Relaxed structures: amorphous Al43Hf29Zr28 oxynitride with 21% N

A learned potential made each cell by melting and quenching, and DFT then relaxed it at 0 K.

A cell of the glass, with its volume free (Al17Hf11N13O50Zr11), relaxed in r2SCAN+rVV10:
102
Lattice="10.6246 0 0 0 10.6246 0 0 0 10.6246" pbc="T T T"
O 0.179 7.593 0.089
O 1.528 3.254 0.163
O 10.178 5.153 0.381
Hf 5.359 0.127 0.485
Al 6.262 7.649 0.495
Al 8.43 5.299 0.634
O 7.947 6.983 0.627
O 9.28 9.817 0.687
O 2.351 6.067 0.806
O 3.578 9.255 0.772
O 1.026 0.847 1.008
O 3.937 1.479 1.066
O 6.768 1.41 1.441
N 6.417 9.245 1.485
Zr 0.261 2.658 1.721
O 5.357 6.684 1.693
Hf 0.658 6.387 1.838
Zr 4.007 5.133 2.017
O 5.329 3.723 2.111
O 7.869 4.523 2.078
Al 2.795 9.336 2.328
Hf 8.103 10.49 2.314
O 8.995 2.036 2.373
Al 3.58 1.942 2.74
O 0.031 4.609 2.69
O 1.275 8.429 2.702
O 2.693 3.473 2.767
O 9.718 7.151 2.924
Zr 6.752 2.797 3.148
O 2.941 0.299 3.223
Zr 5.892 8.116 3.263
O 2.208 5.933 3.363
O 9.902 10.433 3.382
N 3.855 8.436 3.564
Al 10.307 8.74 3.64
O 7.968 8.868 3.61
Zr 8.636 5.421 3.727
O 0.63 2.394 3.779
O 4.844 1.951 4.016
O 7.505 0.887 4.064
O 6.803 6.458 4.211
Zr 9.477 1.698 4.447
Zr 1.414 4.29 4.416
N 7.955 3.664 4.618
Hf 2.198 7.626 4.675
O 5.838 9.629 4.711
O 4.873 4.576 4.789
Zr 4.002 10.257 4.936
O 10.258 5.376 5.039
N 0.351 8.402 5.351
Al 4.508 2.974 5.526
Zr 7.743 9.7 5.512
Al 5.816 5.785 5.56
O 9.239 0.282 6.042
N 2.603 3.446 5.976
O 9.797 2.78 6.126
N 2.028 6.255 6.212
N 3.036 8.905 6.154
O 8.338 7.742 6.335
O 3.971 1.174 6.392
Hf 10.191 6.794 6.506
O 5.134 7.199 6.459
O 1.315 0.644 6.646
O 6.02 2.738 6.598
Hf 7.93 3.742 6.737
O 6.919 5.497 6.922
Al 2.395 2.023 7.102
Al 3.485 7.137 7.196
Al 2.365 4.8 7.293
Hf 1.416 9.322 7.294
N 6.663 9.651 7.287
Hf 10.144 1.336 7.538
O 9.449 5.095 7.625
Hf 6.765 7.617 7.7
O 3.996 5.314 7.903
Hf 5.259 1.325 8.119
O 0.106 7.892 8.098
O 0.849 2.681 8.211
O 8.557 2.501 8.265
N 3.472 2.538 8.598
N 2.654 7.994 8.649
Al 7.741 10.041 8.734
O 9.386 10.6 8.834
N 1.343 5.28 8.852
Al 4.549 4.02 8.998
O 1.174 0.014 9.201
O 5.96 3.035 9.212
Hf 10.226 4.06 9.18
O 8.07 8.34 9.195
N 4.129 0.014 9.328
Al 1.184 7.098 9.292
N 6.731 0.622 9.589
O 5.441 7.865 9.558
Al 3.84 8.833 9.678
O 8.09 4.355 9.88
Zr 2.561 1.316 10.095
Zr 7.601 2.386 10.257
Al 2.306 4.726 10.29
Al 10.403 0.309 10.385
O 9.729 2.106 10.476
O 4.038 4.543 10.59
Al 9.147 8.182 10.588

A cell of the glass, with its volume free (Al17Hf11N13O50Zr11), relaxed in r2SCAN+rVV10:
102
Lattice="10.6096 0 0 0 10.6096 0 0 0 10.6096" pbc="T T T"
O 3.545 8.148 0.008
Hf 4.302 1.697 0.263
O 5.17 3.682 0.29
Al 4.005 5.087 0.386
N 0.05 5.159 0.589
O 6.676 8.63 0.717
N 5.333 6.249 0.872
Al 6.595 10.34 0.871
Zr 1.59 9.809 1.125
O 8.202 0.452 1.28
O 2.669 4.658 1.41
Hf 10.211 7.092 1.377
O 7.379 2.921 1.505
Al 4.371 7.798 1.614
O 5.428 0.76 1.7
Hf 6.504 4.636 1.914
O 3.356 2.088 1.968
O 8.475 5.285 2.126
Al 10.077 4.332 2.228
O 3.162 9.336 2.171
O 0.808 3.161 2.474
O 0.506 0.17 2.564
Al 8.075 1.751 2.634
O 0.853 8.222 2.671
Al 2.563 3.575 2.82
O 5.377 8.722 2.839
N 8.726 8.071 2.891
N 5.012 3.938 3.194
O 10.556 5.855 3.162
O 3.623 7.051 3.207
Al 6.911 8.191 3.38
Zr 4.765 1.76 3.488
O 9.136 3.134 3.464
Al 8.605 6.337 3.541
O 6.667 6.367 3.501
O 6.763 1.471 3.814
Al 3.812 8.939 3.79
O 9.048 0.665 3.925
Zr 10.103 9.389 3.875
Hf 0.389 1.773 3.977
O 2.528 4.954 4.099
Zr 1.565 6.788 4.15
N 2.432 2.438 4.445
Zr 4.786 5.536 4.439
O 4.053 10.579 4.375
O 6.927 9.085 4.921
N 1.056 0.1 5.219
O 8.856 5.811 5.172
O 0.019 7.861 5.179
O 2.78 8.268 5.195
Hf 8.514 3.822 5.395
O 6.569 4.376 5.386
Hf 7.46 0.46 5.45
O 4.886 1.843 5.714
O 10.498 2.914 5.746
Hf 2.908 0.883 5.802
Zr 2.027 3.945 5.947
O 0.942 5.713 5.986
O 5.547 6.994 6.04
O 9.045 9.933 6.063
N 3.972 4.721 6.29
Al 9.985 6.583 6.348
N 7.767 2.226 6.575
Al 0.015 10.316 6.618
Zr 5.588 3.329 6.769
Al 2.314 8.719 6.839
Zr 7.037 8.266 6.876
O 2.45 2.305 7.273
O 6.637 10.339 7.28
O 9.106 4.505 7.389
O 3.291 10.161 7.385
Zr 4.493 6.314 7.614
N 8.737 7.342 7.562
O 0.701 9.001 7.552
O 0.106 0.927 7.84
Zr 9.534 2.535 7.81
N 3.039 7.693 8.121
O 5.664 4.858 8.401
Al 6.886 0.852 8.62
N 5.8 7.883 8.607
O 5.859 2.341 8.698
O 0.452 6.502 8.667
Hf 9.924 8.368 8.956
Hf 1.578 1.648 9.097
Hf 4.211 9.234 9.066
N 0.325 3.382 9.186
O 8.323 1.721 9.341
Zr 9.63 5.237 9.34
O 8.675 9.82 9.427
Al 6.378 3.798 9.599
Al 2.003 7.129 9.552
O 2.802 5.514 9.722
O 5.775 0.122 9.886
O 3.004 0.248 10.109
O 2.767 2.886 10.13
O 7.609 4.936 10.1
Hf 6.803 7.056 10.201
Al 9.21 0.563 10.414
O 8.9 7.14 10.385
O 0.357 0.638 10.503
Al 1.575 4.266 10.526
N 0.78 8.211 10.599

A cell of the glass, with its volume free (Al16Hf12N14O49Zr11), relaxed in r2SCAN+rVV10:
102
Lattice="10.6533 0 0 0 10.6533 0 0 0 10.6533" pbc="T T T"
Zr 3.645 7.766 0.194
Hf 6.921 9.792 0.233
Al 4.096 0.256 0.296
Hf 8.897 2.574 0.327
O 4.883 3.927 0.256
N 5.063 6.463 0.691
N 8.84 9.009 0.658
O 7.586 6.283 0.816
Hf 0.704 5.203 0.948
O 5.685 0.687 0.981
O 10.306 1.118 0.973
N 2.867 1.477 1
O 2.355 3.966 1.013
O 3.322 9.557 1.287
Hf 1.319 0.148 1.542
N 2.418 6.547 1.473
O 7.324 2.768 1.626
N 10.232 6.824 1.704
Hf 4.034 5.028 1.774
O 5.867 8.747 1.834
N 9.918 3.92 1.962
Al 6.336 6.973 2.022
Al 5.889 1.839 2.383
Al 9.461 8.698 2.396
O 0.535 9.229 2.549
Al 4.533 9.501 2.899
Zr 3.121 2.143 2.984
N 4.796 3.373 3.047
Zr 1.479 7.531 3.087
Al 8.12 2.954 3.185
O 5.179 6.047 3.242
O 7.732 7.259 3.163
Zr 9.205 5.769 3.269
N 4.504 0.655 3.403
O 1.426 0.805 3.531
Al 0.112 3.299 3.552
O 3.298 8.395 3.562
N 8.63 9.803 3.566
O 7.066 1.585 3.791
O 7.631 4.486 3.862
O 9.503 2.151 3.975
O 1.817 3.349 4.056
O 10.189 7.374 4.295
O 10.538 4.805 4.474
O 2.229 6.272 4.473
O 5.469 9.134 4.517
Al 8.613 0.66 4.554
Hf 7.424 8.627 4.655
Zr 5.728 4.382 4.85
Zr 4.177 7.078 4.972
Al 0.862 0.197 5.139
Hf 5.441 0.576 5.234
O 6.208 6.694 5.436
O 1.337 9.187 5.586
Zr 1.754 4.72 5.7
O 7.341 10.637 5.754
O 9.892 0.449 5.924
O 5.659 2.482 5.859
N 3.932 4.947 5.935
O 1.634 1.275 6.346
Zr 10.258 7.511 6.353
N 8.309 8.33 6.513
Al 2.805 9.283 6.607
O 6.893 4.534 6.737
O 9.181 5.873 6.746
O 3.709 7.848 6.669
N 4.115 0.004 6.772
O 1.22 6.357 6.996
O 0.39 3.825 7.076
Zr 7.128 6.581 7.242
O 8.708 2.574 7.313
Hf 0.006 1.857 7.611
Hf 8.251 10.093 7.599
Zr 6.673 2.746 7.697
Al 2.744 0.926 7.761
Al 4.292 4.989 7.776
O 6.569 0.66 8.104
O 2.05 9.925 8.094
Hf 9.368 4.463 8.265
O 4.829 3.376 8.404
Al 5.041 10.5 8.386
N 5.494 6.181 8.49
O 10.27 8.095 8.545
O 9.868 0.157 8.65
O 1.826 2.106 8.7
Al 1.511 6.056 8.709
O 2.798 4.863 8.815
O 8.119 6.025 9.038
O 7.412 8.979 9.05
Al 1.069 8.916 9.077
O 3.99 1.022 9.274
O 10.124 2.888 9.431
O 2.206 7.563 9.384
O 7.606 3.606 9.526
N 0.026 5.583 9.73
O 4.923 9.486 9.879
Zr 3.237 3 9.951
Hf 6.301 5.274 10.093
Hf 9.195 7.151 10.38
O 8.104 0.758 10.485
O 0.76 9.756 10.537
Al 9.708 10.478 10.459

A cell of the glass, with its volume free (Al17Hf11N13O50Zr11), relaxed in r2SCAN+rVV10:
102
Lattice="10.7521 0 0 0 10.7521 0 0 0 10.7521" pbc="T T T"
N 3.919 0.705 0.06
Al 6.093 5.129 0.084
O 7.423 6.204 0.22
O 8.159 0.019 0.268
Al 3.753 9.397 0.343
O 0.526 2.586 0.418
Hf 4.676 2.549 0.633
Zr 1.931 1.097 0.957
Zr 3.338 6.329 0.964
Hf 10.199 4.157 1.09
O 2.193 9.811 1.138
Hf 0.465 8.704 1.246
O 10.621 0.172 1.295
N 9.002 8.087 1.271
O 5.025 4.751 1.442
N 1.555 7.026 1.494
O 4.31 8.127 1.584
Al 8.108 9.656 1.609
O 2.989 2.831 1.665
O 8.943 2.598 1.772
Al 7.961 6.67 1.847
O 5.916 1.914 1.953
O 8.917 5.29 2.345
O 6.541 9.657 2.443
Al 7.35 2.531 2.604
O 0.759 4.554 2.552
Al 5.484 8.33 2.843
O 6.463 6.807 2.905
O 1.307 1.487 3.044
O 3.197 5.485 2.993
Zr 9.903 1.185 3.149
O 8.899 10.097 3.139
O 0.539 8.625 3.246
Hf 2.152 3.472 3.511
O 7.039 3.998 3.537
Hf 5.227 4.919 3.51
Zr 1.354 6.663 3.55
O 7.898 1.434 3.824
O 4.208 3.28 4.173
Hf 8.927 4.731 4.321
O 3.41 0.391 4.434
O 10.105 3.022 4.404
Zr 9.644 8.543 4.448
Hf 6.99 10.427 4.427
N 10.063 6.503 4.548
O 5.235 8.848 4.523
Al 1.656 0.546 4.746
O 10.635 0.142 4.794
O 4.848 6.022 5.13
N 2.467 7.783 5.056
Al 4.222 1.839 5.21
O 1.933 2.254 5.297
N 1.555 4.948 5.316
N 7.753 8.752 5.317
O 7.533 5.643 5.521
N 5.606 0.66 5.693
Zr 6.358 7.338 5.811
Hf 4.07 9.871 6.006
Hf 3.003 6.107 6.139
O 8.183 0.639 6.305
Zr 0.449 3.318 6.283
Al 1.504 8.579 6.419
N 10.399 8.559 6.397
O 9.51 4.474 6.486
N 1.962 10.36 6.464
Hf 10.501 6.461 6.644
Zr 9.906 10.609 6.837
O 3.99 2.399 6.895
Al 6.733 1.427 6.95
O 4.89 8.263 7.115
Al 7.768 5.079 7.224
O 0.192 1.51 7.254
N 6.768 3.389 7.554
N 1.609 7.003 7.561
O 3.893 5.065 7.69
O 6.508 6.35 7.718
Al 4.897 3.597 7.805
Zr 2.242 1.235 7.928
O 1.604 3.402 8.037
O 9.026 6.303 8.008
O 3.93 10.725 7.977
N 6.603 0.894 8.782
O 9.332 10.496 8.789
Al 2.742 4.398 8.909
Hf 5.52 7.679 8.963
Al 7.302 2.618 9.207
O 7.48 8.46 9.172
Al 4.966 0.242 9.349
O 4.025 3.256 9.425
Al 1.723 7.228 9.382
Al 7.656 10.213 9.414
O 1.266 0.714 9.631
O 8.976 2.657 9.606
Zr 9.102 7.147 9.913
O 3.171 8.082 9.95
O 2.202 5.589 10.042
O 0.223 8.052 9.955
O 4.918 6.154 10.083
O 5.343 9.418 10.076
Zr 9.982 1.117 10.262
O 9.988 5.472 10.444
O 6.442 3.479 10.455

A cell of the glass, with its volume free (Al17Hf11N13O50Zr11), relaxed in r2SCAN+rVV10:
102
Lattice="10.6363 0 0 0 10.6363 0 0 0 10.6363" pbc="T T T"
Al 2.183 2.275 0.138
N 6.307 3.666 0.207
Al 0.159 7.292 0.233
Hf 6.221 5.716 0.276
Al 0.01 4.02 0.489
Al 2.383 9.841 0.521
O 3.8 2.804 0.655
O 7.487 9.023 0.898
O 1.109 8.762 1.003
O 3.864 8.978 1.029
N 1.754 0.775 1.142
Al 10.529 0.495 1.162
O 1.598 3.802 1.234
O 2.652 6.598 1.304
Zr 5.825 9.878 1.331
Hf 7.813 3.334 1.513
Hf 3.391 4.663 1.459
O 10.143 7.025 1.864
N 7.423 5.288 2.02
O 9.78 9.824 2.127
O 9.862 4.168 2.223
O 4.922 5.998 2.16
O 4.401 0.769 2.295
O 9.757 1.687 2.299
O 6.938 0.529 2.61
Al 2.699 0.654 2.74
Zr 3.6 7.773 2.891
Hf 9.117 5.856 3.041
O 6.431 3.021 3.113
Zr 0.558 8.66 3.135
O 5.563 8.693 3.117
Al 5.629 1.477 3.301
O 3.875 3.868 3.438
Zr 8.736 0.129 3.542
N 2.45 9.582 3.522
Hf 5.829 4.878 3.595
O 1.821 6.964 3.618
O 1.77 1.741 3.821
Hf 10.49 2.825 3.963
O 10.083 7.352 4.529
O 8.727 1.956 4.614
O 7.415 5.93 4.581
O 7.939 9.189 4.55
N 10.112 4.808 4.721
O 4.511 6.962 4.656
N 10.517 10.103 4.681
Al 0.818 6.154 4.817
O 4.878 1.336 4.891
Hf 6.444 7.897 4.861
Al 3.967 2.938 5.043
Hf 1.605 0.403 5.462
O 5.343 4.009 5.45
O 0.24 2.059 5.874
Al 8.754 5.563 6.008
O 1.994 6.273 6.078
Zr 9.544 8.819 6.07
Al 5.171 0.036 6.241
O 2.777 2.435 6.218
Zr 3.55 7.965 6.299
N 3.267 10.036 6.404
O 6.959 0.572 6.524
O 8.06 7.279 6.549
N 5.57 8.729 6.468
Hf 8.775 1.58 6.688
O 7.825 4.282 6.937
Al 6.078 4.38 6.97
N 0.583 8.302 7.143
O 9.538 10.457 7.313
O 9.992 5.595 7.376
O 5.414 5.968 7.372
O 1.384 0.594 7.669
Zr 1.388 2.72 7.742
Zr 1.129 6.37 7.943
O 4.96 0.611 7.997
O 9.876 2.82 7.961
Al 3.172 0.295 8.142
O 2.284 4.549 8.128
O 3.329 7.008 8.113
O 5.036 3.606 8.151
Zr 6.622 7.558 8.232
Al 6.684 0.335 8.448
Al 4.006 5.156 8.364
O 7.809 1.696 8.604
Zr 0.483 9.534 8.744
O 7.426 9.408 8.799
Hf 8.893 4.724 8.909
O 3.016 1.86 9.134
N 7.511 6.07 9.337
O 2.608 9.75 9.405
Al 9.425 1.925 9.511
O 1.441 7.483 9.604
Hf 5.091 2.403 9.817
O 9.727 8.249 9.788
O 0.712 2.67 9.863
O 5.486 7.713 9.962
N 9.771 0.246 10.147
O 10.528 5.541 10.112
N 4.16 5.387 10.204
Zr 3.476 7.361 10.202
Al 8.543 9.452 10.232
O 5.95 0.6 10.314
N 9.015 3.385 10.499

A cell of the glass, with its volume free (Al17Hf12N13O50Zr10), relaxed in r2SCAN+rVV10:
102
Lattice="10.7908 0 0 0 10.7908 0 0 0 10.7908" pbc="T T T"
O 1.411 6.167 0.167
Al 9.478 8.191 0.203
Al 10.558 5.071 0.359
O 6.783 5.762 0.466
O 3.407 4.488 0.693
Hf 6.778 9.288 0.653
Zr 1.483 10.244 0.65
O 7.069 0.588 0.808
O 2.145 1.442 0.843
O 9.175 3.93 0.92
O 5.457 7.727 0.874
O 9.005 9.763 0.969
O 9.771 6.656 1.054
Al 3.809 0.986 1.248
O 10.166 1.16 1.326
Al 4.901 3.77 1.339
O 3.256 10.182 1.834
Al 6.314 6.528 2.024
Zr 2.416 5.56 2.108
N 4.822 2.135 2.16
O 7.709 7.907 2.234
O 0.485 4.65 2.348
O 0.463 9.496 2.271
O 5.116 5.185 2.442
Al 9.847 10.584 2.512
Zr 9.849 2.869 2.57
O 5.864 9.882 2.649
Al 9.061 6.745 2.671
Hf 6.433 1.201 2.811
N 2.595 7.519 2.773
O 7.795 2.699 2.976
O 7.768 5.622 3.121
Al 0.982 8.187 3.37
Hf 4.042 8.838 3.414
O 5.597 7.43 3.475
O 8.381 10.102 3.49
Al 7.026 8.873 3.618
N 10.367 7.074 3.898
N 10.32 0.956 3.97
N 2.757 4.719 3.975
N 9.732 3.695 4.447
Hf 4.651 5.647 4.454
Zr 7.679 4.22 4.563
Hf 0.491 5.125 4.562
O 6.212 0.958 4.757
O 5.689 3.794 4.865
O 1.15 9.075 4.899
O 3.731 10.239 4.863
Al 9.101 10.587 5.019
O 6.887 8.91 5.329
Al 2.869 3.628 5.509
O 1.537 6.515 5.62
N 4.171 7.554 5.583
O 3.276 1.954 5.675
Hf 10.521 2.166 5.655
O 6.443 5.952 5.734
O 1.156 3.583 5.849
O 8.603 1.133 5.973
Zr 4.838 0.962 6.106
Al 5.966 7.667 6.087
Zr 10.678 7.717 6.062
O 9.391 9.299 6.184
O 9.989 5.725 6.282
Hf 2.27 10.009 6.263
O 7.787 3.706 6.622
N 3.866 4.777 6.586
O 0.793 0.482 6.762
Hf 5.835 4.316 7.028
Hf 2.997 6.59 6.968
O 1.683 8.48 7.469
Zr 7.92 1.951 7.65
O 3.881 10.478 7.594
O 10.039 2.347 7.699
N 5.708 2.221 7.757
O 6.476 7.913 7.76
Al 10.267 5.733 8.043
O 9.839 7.535 8.047
Hf 8.277 8.799 8.128
Al 10.56 0.708 8.18
N 1.284 5.879 8.324
N 8.87 0 8.672
O 6.494 5.282 8.68
N 3.699 6.724 9.124
O 3.052 2.877 9.239
Al 4.155 10.152 9.318
Al 4.806 2.334 9.412
Hf 1.661 7.669 9.432
O 9.487 5.195 9.513
O 8.047 2.435 9.644
Hf 2.551 4.879 9.614
O 0.642 0.816 9.704
Zr 5.766 7.072 9.653
O 5.601 9.327 9.759
N 7.914 8.177 10.04
O 2.703 9.413 10.009
Al 1.614 2.24 10.169
Zr 7.705 4.391 10.23
O 4.381 0.839 10.286
O 0.862 3.775 10.39
O 0.267 8.762 10.421
Zr 8.806 0.83 10.607
O 5.68 3.394 10.551
